Relaxed structures: P21/m HfSe3(101) on F-43m GaAs(100)

3 cells of HfSe3(101) on 8 of GaAs(100), with [10-1] along [001]; the film is strained by +1.2% and −1.8% in the plane and +0.5% along its normal. The learned potential PET-MAD placed the film on the substrate, for up to three pairs of terminations. DFT then relaxed up to 6 Å on each side of the interface, with the rest of the substrate held and the rest of the film rigid, and the same atoms of each slab alone.

The interface (As64Ga64Hf30Se90), relaxed in r2SCAN+rVV10:
248
Lattice="7.9899 7.9899 0 -7.9899 7.9899 0 0 0 61.44" pbc="T T F"
Ga 0.001 -0.001 6.739
Ga -3.994 3.994 6.739
Ga 3.996 3.994 6.739
Ga 0.001 7.989 6.739
As -0.006 2.286 6.834
As -0.003 5.703 6.834
As -4.001 6.281 6.834
As 3.989 6.281 6.834
As -3.998 9.698 6.834
As 3.992 9.698 6.834
As -0.006 10.276 6.834
As -0.003 13.692 6.834
Ga 1.994 1.995 8.341
Ga -2.001 5.99 8.341
Ga 1.993 5.991 8.341
Ga 5.989 5.99 8.341
Ga -2.002 9.986 8.341
Ga 1.994 9.985 8.341
Ga 5.987 9.986 8.341
Ga 1.993 13.981 8.341
As -2 3.992 9.789
As 1.999 3.991 9.788
As -5.995 7.987 9.789
As -1.996 7.986 9.788
As 1.995 7.987 9.789
As 5.994 7.986 9.788
As -2 11.982 9.789
As 1.999 11.981 9.788
Ga 0 0 11.197
Ga -3.995 3.995 11.197
Ga 0 3.995 11.197
Ga 3.995 3.995 11.197
Ga -3.995 7.99 11.197
Ga 0 7.99 11.197
Ga 3.995 7.99 11.197
Ga 0 11.985 11.197
As 0 1.998 12.609
As -3.995 5.992 12.609
As 0 5.992 12.609
As 3.995 5.992 12.609
As -3.995 9.987 12.609
As 0 9.987 12.609
As 3.995 9.987 12.609
As 0 13.982 12.609
Ga -1.998 1.998 14.021
Ga 1.997 1.997 14.021
Ga -5.992 5.992 14.021
Ga -1.998 5.992 14.021
Ga 1.998 5.992 14.021
Ga 5.992 5.992 14.021
Ga -1.997 9.987 14.021
Ga 1.998 9.987 14.021
As -1.998 3.995 15.434
As 1.998 3.995 15.434
As -5.992 7.99 15.434
As -1.998 7.99 15.434
As 1.997 7.99 15.434
As 5.992 7.99 15.434
As -1.998 11.985 15.434
As 1.997 11.985 15.434
Ga 0 0 16.846
Ga -3.995 3.995 16.846
Ga 0 3.995 16.846
Ga 3.995 3.995 16.846
Ga -3.995 7.99 16.846
Ga 0 7.99 16.846
Ga 3.995 7.99 16.846
Ga 0 11.985 16.846
As 0 1.998 18.259
As -3.995 5.992 18.259
As 0 5.992 18.259
As 3.995 5.992 18.259
As -3.995 9.987 18.259
As 0 9.987 18.259
As 3.995 9.987 18.259
As 0 13.982 18.259
Ga -1.998 1.998 19.671
Ga 1.997 1.997 19.671
Ga -5.992 5.992 19.671
Ga -1.998 5.992 19.671
Ga 1.998 5.992 19.671
Ga 5.992 5.992 19.671
Ga -1.997 9.987 19.671
Ga 1.998 9.987 19.671
As -1.998 3.995 21.084
As 1.998 3.995 21.084
As -5.992 7.99 21.084
As -1.998 7.99 21.084
As 1.997 7.99 21.084
As 5.992 7.99 21.084
As -1.998 11.985 21.084
As 1.997 11.985 21.084
Ga 0.001 0.002 22.512
Ga -3.991 4.001 22.516
Ga -0.001 3.997 22.508
Ga 3.991 4.008 22.512
Ga -3.998 7.999 22.504
Ga 0.003 7.988 22.513
Ga 3.994 7.989 22.508
Ga -0.001 11.984 22.495
As -0.007 2.004 23.903
As -3.968 6.007 23.898
As 0.001 5.989 23.902
As 3.971 6.002 23.917
As -4.021 9.997 23.897
As 0.001 9.999 23.901
As 3.996 9.983 23.91
As -0.009 13.968 23.895
Ga -2.019 10.011 25.327
Ga 2.017 13.954 25.31
Ga -1.991 2.021 25.37
Ga 1.977 2.029 25.375
Ga -1.974 6.023 25.373
Ga 1.964 5.959 25.387
Ga 5.981 6.005 25.351
Ga 1.998 9.976 25.364
As -2.191 4.031 26.779
As 2.232 3.999 26.848
As -6.301 7.937 26.75
As -1.722 8.05 26.808
As 1.691 7.983 26.876
As 6.279 7.994 26.864
As -2.303 11.998 26.854
As 2.307 11.984 26.854
Ga 3.985 7.986 27.016
Ga 0.001 11.992 26.994
Ga -4.011 8.123 27.236
Ga 0.016 3.71 27.691
Se -2.164 5.851 29.57
Se -4.83 8.722 29.579
Se -0.394 2.47 29.684
Se -1.017 7.179 31.186
Se -3.63 9.855 31.31
Se 1.688 4.573 31.486
Hf 1.579 1.947 31.585
Hf -0.973 4.415 31.564
Hf -3.691 7.111 31.668
Se -3.51 4.63 32.547
Se -6.199 7.363 32.491
Se -0.861 1.975 32.677
Se 2.92 5.778 33.772
Se 0.251 8.444 33.862
Se -2.381 11.108 33.869
Se 2.202 2.393 34.201
Se -0.48 5.06 34.194
Se -3.114 7.726 34.19
Hf -2.964 5.221 35.25
Se 7.635 7.817 35.232
Hf -5.63 7.897 35.239
Se 4.963 10.477 35.24
Se 2.304 13.156 35.217
Hf -0.291 2.578 35.283
Hf 3.843 4.07 35.739
Hf 1.211 6.692 35.736
Se 1.268 9.444 35.741
Se 3.907 6.764 35.83
Hf -1.47 9.372 35.781
Se -1.404 12.116 35.766
Se 1.385 4.231 36.897
Se -1.278 6.894 36.897
Se -3.942 9.557 36.897
Se 0.613 0.835 37.131
Se -2.05 3.499 37.131
Se -4.713 6.162 37.131
Se 5.112 7.924 38.314
Se 2.448 10.587 38.314
Se -0.215 13.25 38.314
Se 4.351 4.534 38.547
Se 1.687 7.197 38.547
Se -0.976 9.86 38.547
Se 1.822 1.98 39.629
Se -0.842 4.643 39.629
Se -3.505 7.306 39.629
Hf 1.88 4.741 39.672
Hf -0.783 7.405 39.672
Hf -3.446 10.068 39.672
Hf 6.002 6.168 40.195
Hf 3.339 8.831 40.195
Se 6.059 8.933 40.228
Hf 0.676 11.494 40.195
Se 3.396 11.596 40.228
Se 0.732 14.26 40.228
Se 3.53 6.376 41.32
Se 0.867 9.039 41.32
Se -1.796 11.703 41.32
Se 2.759 2.981 41.555
Se 0.096 5.644 41.555
Se -2.568 8.307 41.555
Se -0.733 2.079 42.738
Se -3.396 4.742 42.738
Se -6.06 7.406 42.738
Se 6.496 6.679 42.971
Se 3.833 9.342 42.971
Se 1.169 12.006 42.971
Se 3.967 4.125 44.053
Se 1.304 6.788 44.053
Hf 4.026 6.887 44.096
Se -1.36 9.452 44.053
Hf 1.362 9.55 44.096
Hf -1.301 12.213 44.096
Hf 0.158 0.323 44.619
Hf -2.506 2.987 44.619
Hf -5.169 5.65 44.619
Se 0.214 3.088 44.652
Se -2.449 5.752 44.652
Se -5.112 8.415 44.652
Se 5.676 8.521 45.744
Se 3.012 11.184 45.744
Se 0.349 13.848 45.744
Se 4.904 5.126 45.979
Se 2.241 7.789 45.979
Se -0.422 10.453 45.979
Se 1.412 4.224 47.162
Se -1.251 6.888 47.162
Se -3.914 9.551 47.162
Se 0.651 0.834 47.395
Se -2.012 3.498 47.395
Se -4.675 6.161 47.395
Se 6.096 6.267 48.527
Se 3.433 8.931 48.527
Hf 6.17 9.019 48.519
Se 0.77 11.594 48.527
Hf 3.507 11.682 48.519
Hf 0.844 14.345 48.519
Hf 2.338 2.499 49.04
Hf -0.326 5.163 49.04
Se 2.399 5.236 49.046
Hf -2.989 7.826 49.04
Se -0.264 7.899 49.046
Se -2.928 10.562 49.046
Se -0.165 2.665 50.119
Se -2.829 5.329 50.119
Se -5.492 7.992 50.119
Se 7.078 7.268 50.415
Se 4.414 9.931 50.415
Se 1.751 12.594 50.415
Se 2.928 3.092 51.754
Se 0.265 5.755 51.754
Se -2.398 8.418 51.754
Hf 0.437 3.272 52.685
Hf -2.227 5.935 52.685
Hf -4.89 8.599 52.685
Se 0.385 0.55 53.087
Se -2.279 3.213 53.087
Se -4.942 5.876 53.087
Se 1.608 1.772 54.7
Se -1.056 4.435 54.7
Se -3.719 7.099 54.7
